Relaxed structures: P63/mcm Hf5Si3(10-10) on P-6m2 WC(11-20)

2 cells of Hf5Si3(10-10) on 6 of WC(11-20), with [0001] along [0001]; the film is strained by +3.8% and −3.8% in the plane and +0.5% along its normal. The learned potential PET-MAD placed the film on the substrate, for up to three pairs of terminations. DFT then relaxed up to 6 Å on each side of the interface, with the rest of the substrate held and the rest of the film rigid, and the same atoms of each slab alone.

The interface (48 C, 40 Hf, 24 Si and 48 W atoms), relaxed in r2SCAN+rVV10:
160
Lattice="5.6658 0 0 0 15.0944 0 0 0 38.4" pbc="T T F"
W 0 2.423 7.328
W 2.833 2.423 7.328
W 0 7.454 7.328
W 2.833 7.454 7.328
W 0 12.486 7.328
W 2.833 12.486 7.328
C 1.417 0.961 7.361
C 4.25 0.961 7.361
C 1.417 5.992 7.361
C 4.25 5.992 7.361
C 1.417 11.024 7.361
C 4.25 11.024 7.361
W 0.001 0.006 8.625
W 2.834 0.006 8.625
W 0.001 5.037 8.625
W 2.834 5.037 8.625
W 0.001 10.069 8.625
W 2.834 10.069 8.625
C 1.415 3.365 8.656
C 4.248 3.365 8.656
C 1.415 8.396 8.656
C 4.248 8.396 8.656
C 1.415 13.428 8.656
C 4.248 13.428 8.656
C 1.415 0.836 10.126
C 4.248 0.836 10.126
W 0 2.526 10.126
W 2.833 2.526 10.126
C 1.415 5.867 10.126
C 4.248 5.867 10.126
W 0 7.557 10.126
W 2.833 7.557 10.126
C 1.415 10.899 10.126
C 4.248 10.899 10.126
W 0 12.589 10.126
W 2.833 12.589 10.126
W 0.001 0 11.571
W 2.834 0 11.571
C 1.414 3.351 11.575
C 4.247 3.351 11.575
W 0.001 5.031 11.571
W 2.834 5.031 11.571
C 1.414 8.382 11.575
C 4.247 8.382 11.575
W 0.001 10.063 11.571
W 2.834 10.063 11.571
C 1.414 13.414 11.575
C 4.247 13.414 11.575
C 1.411 0.84 13.026
C 4.245 0.84 13.028
W 2.829 2.512 13.038
W 5.661 2.514 13.035
C 1.42 5.873 13.008
C 4.248 5.873 13.007
W 0.004 7.549 13.022
W 2.836 7.547 13.023
C 1.42 10.912 13.022
C 4.254 10.911 13.021
W 0 12.586 13.047
W 2.833 12.586 13.048
W 0 5.024 14.43
W 2.845 10.069 14.446
W 2.825 0.006 14.477
W 5.657 0.011 14.482
C 1.409 3.347 14.492
C 4.241 3.346 14.493
W 2.833 5.027 14.453
C 1.423 8.379 14.47
C 4.26 8.38 14.463
W 0.011 10.072 14.463
C 1.42 13.415 14.519
C 4.239 13.417 14.518
C 1.394 0.869 15.943
C 4.231 0.869 15.949
C 1.474 5.881 15.892
C 4.207 5.877 15.883
W 2.852 7.528 15.944
W 0.018 7.553 15.945
C 1.402 10.907 15.933
C 4.298 10.913 15.928
W 2.814 2.535 15.986
W 5.646 2.554 15.985
W 0.004 12.594 15.996
W 2.829 12.592 16.03
W 0.008 5.068 17.134
W 2.872 9.951 17.17
C 1.466 8.391 17.333
C 4.279 8.399 17.266
W 2.794 15.062 17.308
W 5.644 15.078 17.342
C 1.378 3.444 17.448
C 4.204 3.415 17.445
W 2.813 5.026 17.426
W 0.041 9.951 17.367
C 4.251 13.519 17.407
C 1.34 13.462 17.481
Hf 5.257 12.173 18.926
Hf 2.665 2.345 18.973
Hf 4.164 7.235 19.122
Hf 1.322 7.191 19.199
Hf 5.465 3.966 19.356
Hf 2.561 10.194 19.608
Hf 1.404 14.399 19.8
Hf 4.196 14.86 19.865
Si 2.8 4.83 20.123
Si 5.517 9.601 20.103
Si 0.298 1.661 20.396
Si 3.082 12.539 20.497
Si 5.518 5.697 21.518
Si 2.519 1.08 21.601
Si 2.704 8.518 21.6
Si 5.379 13.181 21.645
Hf 4.205 3.217 21.973
Hf 1.364 3.433 22.085
Hf 4.179 10.836 22.144
Hf 1.342 11.034 22.052
Hf 2.756 6.135 22.545
Hf 5.604 8.129 22.488
Hf 0.017 0.461 22.756
Hf 2.847 13.817 22.782
Hf 2.802 1.428 24.325
Si 5.638 2.561 24.325
Si 2.8 4.143 24.324
Hf 5.637 5.277 24.323
Hf 2.802 8.975 24.325
Si 5.638 10.108 24.325
Si 2.8 11.69 24.324
Hf 5.637 12.824 24.323
Hf 5.635 0.547 26.054
Hf 2.803 6.158 26.052
Hf 5.635 8.094 26.054
Hf 2.803 13.706 26.052
Hf 1.386 3.353 26.582
Hf 4.219 3.35 26.579
Hf 1.386 10.9 26.582
Hf 4.219 10.898 26.579
Si 2.803 1.06 26.997
Si 5.633 5.643 26.998
Si 2.803 8.607 26.997
Si 5.633 13.19 26.998
Si 5.638 1.882 28.458
Si 2.807 4.821 28.459
Si 5.638 9.429 28.458
Si 2.807 12.368 28.459
Hf 1.386 7.126 28.86
Hf 4.219 7.127 28.866
Hf 1.386 14.673 28.86
Hf 4.219 14.674 28.866
Hf 2.801 2.389 29.464
Hf 5.63 4.314 29.463
Hf 2.801 9.936 29.464
Hf 5.63 11.862 29.463
Hf 5.636 1.442 31.036
Hf 2.797 5.261 31.037
Hf 5.636 8.989 31.036
Hf 2.797 12.808 31.037
Si 2.802 0.385 31.143
Si 5.638 6.319 31.145
Si 2.802 7.932 31.143
Si 5.638 13.866 31.145

The strained slab of P63/mcm Hf5Si3(10-10) alone (40 Hf and 24 Si atoms), relaxed in r2SCAN+rVV10:
64
Lattice="5.6658 0 0 0 15.0944 0 0 0 25.6" pbc="T T F"
Hf 2.567 2.152 6.9
Hf 5.399 4.305 6.901
Hf 2.574 9.698 6.9
Hf 5.393 11.851 6.9
Hf 1.148 7.002 7.394
Hf 3.981 7.001 7.393
Hf 1.146 14.548 7.396
Hf 3.979 14.55 7.394
Si 5.399 1.781 7.548
Si 2.564 4.676 7.549
Si 2.564 12.223 7.546
Si 5.399 9.328 7.55
Si 2.562 0.913 9.256
Si 5.394 5.544 9.255
Si 2.561 8.461 9.256
Si 5.393 13.091 9.255
Hf 1.147 3.23 9.569
Hf 3.98 3.227 9.57
Hf 1.147 10.777 9.568
Hf 3.98 10.774 9.57
Hf 5.393 0.453 10.127
Hf 2.564 6.004 10.127
Hf 5.395 7.999 10.128
Hf 2.562 13.551 10.126
Hf 2.563 1.305 11.882
Si 5.399 2.437 11.882
Si 2.561 4.02 11.882
Hf 5.398 5.153 11.88
Hf 2.563 8.852 11.882
Si 5.399 9.984 11.882
Si 2.561 11.567 11.882
Hf 5.398 12.7 11.88
Hf 5.396 0.423 13.611
Hf 2.564 6.035 13.609
Hf 5.396 7.971 13.611
Hf 2.564 13.582 13.609
Hf 1.147 3.229 14.14
Hf 3.98 3.227 14.137
Hf 1.147 10.777 14.14
Hf 3.98 10.774 14.137
Si 2.564 0.936 14.554
Si 5.395 5.519 14.555
Si 2.564 8.483 14.554
Si 5.395 13.067 14.555
Si 5.399 1.758 16.015
Si 2.568 4.697 16.017
Si 5.399 9.306 16.015
Si 2.568 12.245 16.017
Hf 1.147 7.002 16.418
Hf 3.98 7.003 16.423
Hf 1.147 14.549 16.418
Hf 3.98 14.55 16.423
Hf 2.562 2.265 17.022
Hf 5.391 4.191 17.02
Hf 2.562 9.812 17.022
Hf 5.391 11.738 17.02
Hf 5.397 1.318 18.594
Hf 2.558 5.137 18.595
Hf 5.397 8.866 18.594
Hf 2.558 12.684 18.595
Si 2.563 0.261 18.701
Si 5.399 6.195 18.703
Si 2.563 7.809 18.701
Si 5.399 13.742 18.703

The interface (48 C, 40 Hf, 24 Si and 48 W atoms), relaxed in r2SCAN+rVV10:
160
Lattice="5.6658 0 0 0 15.0944 0 0 0 38.4" pbc="T T F"
C 1.417 0.961 7.299
C 4.25 0.961 7.299
W 0 2.423 7.267
W 2.833 2.423 7.267
C 1.417 5.992 7.299
C 4.25 5.992 7.299
W 0 7.454 7.267
W 2.833 7.454 7.267
C 1.417 11.024 7.299
C 4.25 11.024 7.299
W 0 12.486 7.267
W 2.833 12.486 7.267
W 0.001 0.006 8.563
W 2.834 0.006 8.563
C 1.415 3.365 8.595
C 4.248 3.365 8.595
W 0.001 5.037 8.563
W 2.834 5.037 8.563
C 1.415 8.396 8.595
C 4.248 8.396 8.595
W 0.001 10.069 8.563
W 2.834 10.069 8.563
C 1.415 13.428 8.595
C 4.248 13.428 8.595
C 1.415 0.836 10.064
C 4.248 0.836 10.064
W 0 2.526 10.065
W 2.833 2.526 10.065
C 1.415 5.867 10.064
C 4.248 5.867 10.064
W 0 7.557 10.065
W 2.833 7.557 10.065
C 1.415 10.899 10.064
C 4.248 10.899 10.064
W 0 12.589 10.065
W 2.833 12.589 10.065
W 0.001 0 11.509
W 2.834 0 11.509
C 1.414 3.351 11.514
C 4.247 3.351 11.514
W 0.001 5.031 11.509
W 2.834 5.031 11.509
C 1.414 8.382 11.514
C 4.247 8.382 11.514
W 0.001 10.063 11.509
W 2.834 10.063 11.509
C 1.414 13.414 11.514
C 4.247 13.414 11.514
C 1.429 10.909 12.942
C 4.26 10.909 12.946
C 1.41 0.851 12.963
C 4.242 0.852 12.961
W 2.822 2.522 12.984
W 5.655 2.523 12.986
C 1.41 5.867 12.962
C 4.247 5.867 12.962
W 0.005 7.542 12.971
W 2.837 7.541 12.97
W 0.005 12.586 12.962
W 2.838 12.588 12.966
W 2.824 0.019 14.402
W 5.656 0.017 14.401
W 2.817 5.026 14.405
W 5.648 5.025 14.411
C 1.433 8.375 14.427
C 4.272 8.377 14.425
W 0.023 10.059 14.37
W 2.858 10.056 14.371
C 1.425 13.422 14.407
C 4.25 13.426 14.43
C 1.392 3.349 14.461
C 4.227 3.346 14.46
C 1.47 10.92 15.794
C 4.3 10.924 15.816
C 4.214 0.845 15.89
C 1.387 0.852 15.874
W 2.787 2.519 15.949
C 1.387 5.883 15.865
C 4.229 5.87 15.858
W 0.026 7.558 15.9
W 2.862 7.553 15.909
W 0.029 12.582 15.868
W 2.857 12.576 15.885
W 5.619 2.528 15.963
W 2.752 5.001 17.231
W 2.899 10.031 17.173
W 0.08 10.081 17.177
C 1.414 13.446 17.159
W 5.655 15.018 17.223
W 5.578 5.056 17.295
W 2.797 15.034 17.266
C 4.152 3.351 17.441
C 1.509 8.397 17.41
C 4.328 8.47 17.359
C 4.252 13.429 17.435
C 1.296 3.413 17.504
Si 0.402 7.388 18.664
Si 3.626 11.981 18.691
Hf 3.265 7.23 18.952
Hf 5.421 2.34 19.082
Hf 2.615 2.396 19.094
Hf 0.81 12.515 19.052
Si 1.288 0.068 19.298
Si 4.095 4.685 19.29
Hf 1.78 9.683 19.59
Hf 4.664 9.665 19.585
Hf 1.262 4.979 19.82
Hf 4.055 14.496 19.76
Si 3.798 1.413 21.54
Hf 0.538 7.693 21.532
Hf 3.422 11.83 21.527
Si 0.921 2.982 21.576
Si 3.337 8.791 21.612
Si 0.55 10.786 21.577
Hf 0.894 0.235 21.74
Hf 3.777 4.158 21.709
Hf 0.778 5.006 23.349
Hf 3.533 6.922 23.398
Hf 0.694 12.591 23.404
Hf 3.59 14.514 23.358
Hf 4.905 9.74 23.779
Hf 2.071 9.783 23.793
Hf 2.223 2.185 23.851
Hf 5.053 2.23 23.867
Si 3.563 4.507 24.305
Si 0.727 7.458 24.304
Si 3.563 12.055 24.305
Si 0.727 15.005 24.304
Si 3.563 0.734 25.786
Si 0.73 3.684 25.789
Si 3.563 8.281 25.786
Si 0.73 11.231 25.789
Hf 2.146 5.983 26.194
Hf 4.98 5.983 26.192
Hf 2.146 13.53 26.194
Hf 4.98 13.53 26.192
Hf 0.73 1.239 26.712
Hf 3.56 3.18 26.711
Hf 0.73 8.787 26.712
Hf 3.56 10.727 26.711
Hf 3.564 0.407 28.436
Hf 0.727 4.012 28.438
Hf 3.564 7.954 28.436
Hf 0.727 11.559 28.438
Si 3.564 5.159 28.468
Si 0.722 6.805 28.468
Si 3.564 12.707 28.468
Si 0.722 14.352 28.468
Hf 0.72 1.229 30.288
Hf 3.556 3.188 30.288
Hf 0.72 8.776 30.288
Hf 3.556 10.735 30.288
Hf 2.141 5.982 30.693
Hf 4.974 5.984 30.705
Hf 2.141 13.529 30.693
Hf 4.974 13.531 30.705
Si 3.557 0.699 31.146
Si 0.729 3.718 31.146
Si 3.557 8.246 31.146
Si 0.729 11.265 31.146

The strained slab of P63/mcm Hf5Si3(10-10) alone (40 Hf and 24 Si atoms), relaxed in r2SCAN+rVV10:
64
Lattice="5.6658 0 0 0 15.0944 0 0 0 25.6" pbc="T T F"
Si 3.586 4.448 6.684
Si 0.754 7.466 6.684
Si 3.586 11.995 6.684
Si 0.754 15.013 6.684
Hf 2.169 2.184 7.157
Hf 5.002 2.183 7.157
Hf 2.169 9.731 7.157
Hf 5.002 9.731 7.157
Hf 0.753 4.985 7.564
Hf 3.585 6.93 7.563
Hf 0.753 12.533 7.564
Hf 3.585 14.477 7.563
Hf 0.752 0.213 9.393
Si 3.587 1.357 9.369
Si 0.752 3.01 9.369
Hf 3.587 4.154 9.393
Hf 0.752 7.76 9.393
Si 3.587 8.904 9.369
Si 0.752 10.558 9.369
Hf 3.587 11.701 9.393
Hf 0.754 4.986 11.132
Hf 3.586 6.927 11.13
Hf 0.754 12.533 11.132
Hf 3.586 14.474 11.13
Hf 2.17 2.183 11.626
Hf 5.003 2.184 11.627
Hf 2.17 9.73 11.626
Hf 5.003 9.731 11.627
Si 3.587 4.481 12.062
Si 0.751 7.432 12.061
Si 3.587 12.028 12.062
Si 0.751 14.979 12.061
Si 3.587 0.708 13.543
Si 0.754 3.658 13.546
Si 3.587 8.255 13.543
Si 0.754 11.206 13.546
Hf 5.004 5.957 13.948
Hf 5.004 13.504 13.948
Hf 2.17 5.957 13.95
Hf 2.17 13.504 13.95
Hf 0.754 1.213 14.469
Hf 3.584 3.154 14.467
Hf 0.754 8.761 14.469
Hf 3.584 10.701 14.467
Hf 3.588 0.381 16.193
Hf 0.751 3.986 16.195
Si 3.588 5.133 16.225
Si 0.746 6.779 16.224
Hf 3.588 7.928 16.193
Hf 0.751 11.533 16.195
Si 3.588 12.681 16.225
Si 0.746 14.326 16.224
Hf 0.745 1.203 18.045
Hf 3.58 3.162 18.045
Hf 0.745 8.75 18.045
Hf 3.58 10.709 18.045
Hf 2.165 5.956 18.45
Hf 2.165 13.503 18.45
Hf 4.998 5.958 18.462
Hf 4.998 13.505 18.462
Si 3.581 0.673 18.903
Si 0.752 3.692 18.902
Si 3.581 8.22 18.903
Si 0.752 11.239 18.902

The interface (48 C, 40 Hf, 24 Si and 48 W atoms), relaxed in r2SCAN+rVV10:
160
Lattice="5.6658 0 0 0 15.0944 0 0 0 38.4" pbc="T T F"
C 1.417 0.961 7.407
C 4.25 0.961 7.407
W 0 2.423 7.374
W 2.833 2.423 7.374
C 1.417 5.992 7.407
C 4.25 5.992 7.407
W 0 7.454 7.374
W 2.833 7.454 7.374
C 1.417 11.024 7.407
C 4.25 11.024 7.407
W 0 12.486 7.374
W 2.833 12.486 7.374
W 0.001 0.006 8.671
W 2.834 0.006 8.671
C 1.415 3.365 8.703
C 4.248 3.365 8.703
W 0.001 5.037 8.671
W 2.834 5.037 8.671
C 1.415 8.396 8.703
C 4.248 8.396 8.703
W 0.001 10.069 8.671
W 2.834 10.069 8.671
C 1.415 13.428 8.703
C 4.248 13.428 8.703
C 1.415 0.836 10.172
C 4.248 0.836 10.172
W 0 2.526 10.172
W 2.833 2.526 10.172
C 1.415 5.867 10.172
C 4.248 5.867 10.172
W 0 7.557 10.172
W 2.833 7.557 10.172
C 1.415 10.899 10.172
C 4.248 10.899 10.172
W 0 12.589 10.172
W 2.833 12.589 10.172
W 0.001 0 11.617
W 2.834 0 11.617
C 1.414 3.351 11.621
C 4.247 3.351 11.621
W 0.001 5.031 11.617
W 2.834 5.031 11.617
C 1.414 8.382 11.621
C 4.247 8.382 11.621
W 0.001 10.063 11.617
W 2.834 10.063 11.617
C 1.414 13.414 11.621
C 4.247 13.414 11.621
C 1.417 10.913 13.045
C 4.249 10.915 13.044
C 1.417 0.843 13.082
C 4.249 0.841 13.082
W 0 2.514 13.101
W 2.833 2.514 13.101
C 1.417 5.859 13.075
C 4.249 5.862 13.069
W 2.833 7.539 13.07
W 5.665 7.539 13.07
W 0 12.589 13.069
W 2.832 12.589 13.069
W 0 0.009 14.538
W 2.833 0.009 14.539
W 0.001 5.025 14.524
W 2.832 5.025 14.524
C 1.416 8.38 14.511
C 4.249 8.383 14.497
W 0.001 10.066 14.47
W 2.832 10.066 14.47
C 1.416 13.431 14.517
C 4.25 13.431 14.519
C 1.416 3.341 14.584
C 4.249 3.334 14.579
C 4.249 5.927 15.941
C 1.417 10.908 15.907
C 4.25 10.927 15.898
C 1.417 0.83 16.022
C 4.25 0.812 16.039
C 1.417 5.882 15.989
W 0.002 7.573 15.984
W 2.831 7.573 15.984
W 0.004 12.579 15.974
W 2.83 12.579 15.974
W 2.838 2.504 16.078
W 5.66 2.504 16.078
C 4.249 8.497 17.234
W 2.869 5.057 17.348
W 5.63 5.057 17.348
C 1.416 8.534 17.328
W 2.851 10.082 17.289
W 5.648 10.082 17.289
C 1.417 13.459 17.299
C 4.25 13.51 17.282
C 1.416 3.439 17.523
C 4.249 3.373 17.466
W 0.017 14.982 17.453
W 2.817 14.983 17.452
Si 1.416 1.887 18.675
Hf 1.415 12.176 19.005
Si 4.25 11.151 19.167
Hf 4.249 1.367 19.286
Si 4.25 3.945 19.288
Si 1.417 9.254 19.253
Hf 4.251 8.188 19.35
Hf 1.417 4.513 19.575
Hf 1.417 0.1 20.764
Hf 4.25 13.254 20.773
Hf 4.251 5.673 21.128
Hf 1.418 7.505 21.124
Hf 2.84 10.375 21.422
Hf 5.66 10.375 21.423
Hf 2.842 2.846 21.555
Hf 5.658 2.845 21.554
Si 1.417 12.718 21.789
Si 4.25 0.552 21.867
Si 4.251 8.102 22.008
Si 1.415 5.124 22.096
Si 4.251 11.862 23.338
Si 1.418 1.349 23.382
Si 1.417 8.941 23.409
Si 4.252 4.316 23.461
Hf 0 14.157 23.755
Hf 2.835 14.156 23.755
Hf 0 6.629 23.884
Hf 2.835 6.628 23.881
Hf 4.25 1.872 24.363
Hf 1.418 3.81 24.36
Hf 4.25 9.419 24.363
Hf 1.418 11.357 24.36
Hf 1.418 0.991 26.089
Hf 4.249 4.69 26.091
Si 1.419 5.823 26.091
Si 4.247 7.405 26.09
Hf 1.418 8.539 26.089
Hf 4.249 12.237 26.091
Si 1.419 13.37 26.091
Si 4.247 14.952 26.09
Hf 4.244 1.854 27.814
Hf 1.414 3.828 27.816
Hf 4.244 9.402 27.814
Hf 1.414 11.376 27.816
Hf -0.001 6.615 28.395
Hf 2.832 6.616 28.398
Hf -0.001 14.162 28.395
Hf 2.832 14.163 28.398
Si 1.416 1.386 28.711
Si 4.248 4.296 28.711
Si 1.416 8.933 28.711
Si 4.248 11.844 28.711
Si 4.252 0.525 30.384
Si 1.422 5.158 30.381
Si 4.252 8.072 30.384
Si 1.422 12.705 30.381
Hf 0.002 2.842 30.6
Hf 2.833 2.839 30.601
Hf 0.002 10.39 30.6
Hf 2.833 10.386 30.601
Hf 1.409 0.151 31.067
Hf 4.252 5.533 31.066
Hf 1.409 7.698 31.067
Hf 4.252 13.08 31.066

The strained slab of P63/mcm Hf5Si3(10-10) alone (40 Hf and 24 Si atoms), relaxed in r2SCAN+rVV10:
64
Lattice="5.6658 0 0 0 15.0944 0 0 0 25.6" pbc="T T F"
Si 1.414 1.992 6.87
Si 4.258 3.556 6.869
Si 1.42 9.541 6.869
Si 4.253 11.106 6.868
Hf 4.252 0.879 7.003
Hf 1.422 4.669 7.001
Hf 4.252 8.429 7.002
Hf 1.42 12.218 7.002
Hf 4.251 5.583 8.566
Hf 1.417 7.513 8.565
Hf 4.255 13.131 8.567
Hf 1.422 15.06 8.567
Hf 0.002 2.773 9.159
Hf 2.835 2.776 9.157
Hf 0.003 10.322 9.156
Hf 2.837 10.324 9.156
Si 4.248 0.465 9.584
Si 1.417 5.085 9.582
Si 4.253 8.013 9.583
Si 1.415 12.631 9.584
Si 1.424 1.299 11.044
Si 4.252 4.249 11.045
Si 1.419 8.848 11.043
Si 4.255 11.794 11.045
Hf 0.002 6.549 11.466
Hf 2.834 6.548 11.463
Hf 0.002 14.096 11.466
Hf 2.835 14.091 11.466
Hf 4.251 1.805 11.998
Hf 1.419 3.743 11.995
Hf 4.251 9.352 11.998
Hf 1.419 11.29 11.995
Hf 1.419 0.925 13.724
Hf 4.25 4.623 13.726
Si 1.42 5.756 13.726
Si 4.248 7.338 13.725
Hf 1.419 8.472 13.724
Hf 4.25 12.17 13.726
Si 1.42 13.303 13.726
Si 4.248 14.885 13.725
Hf 4.245 1.787 15.449
Hf 4.245 9.335 15.449
Hf 1.415 3.761 15.451
Hf 1.415 11.309 15.451
Hf 0 6.548 16.03
Hf 2.833 6.549 16.033
Hf 0 14.095 16.03
Hf 2.833 14.096 16.033
Si 1.417 1.319 16.346
Si 4.249 4.229 16.347
Si 1.417 8.866 16.346
Si 4.249 11.777 16.347
Si 4.253 0.458 18.019
Si 1.423 5.091 18.016
Si 4.253 8.005 18.019
Si 1.423 12.639 18.016
Hf 0.003 2.776 18.235
Hf 2.833 2.772 18.236
Hf 0.003 10.323 18.235
Hf 2.833 10.319 18.236
Hf 1.41 0.084 18.703
Hf 4.253 5.466 18.701
Hf 1.41 7.631 18.703
Hf 4.253 13.014 18.701
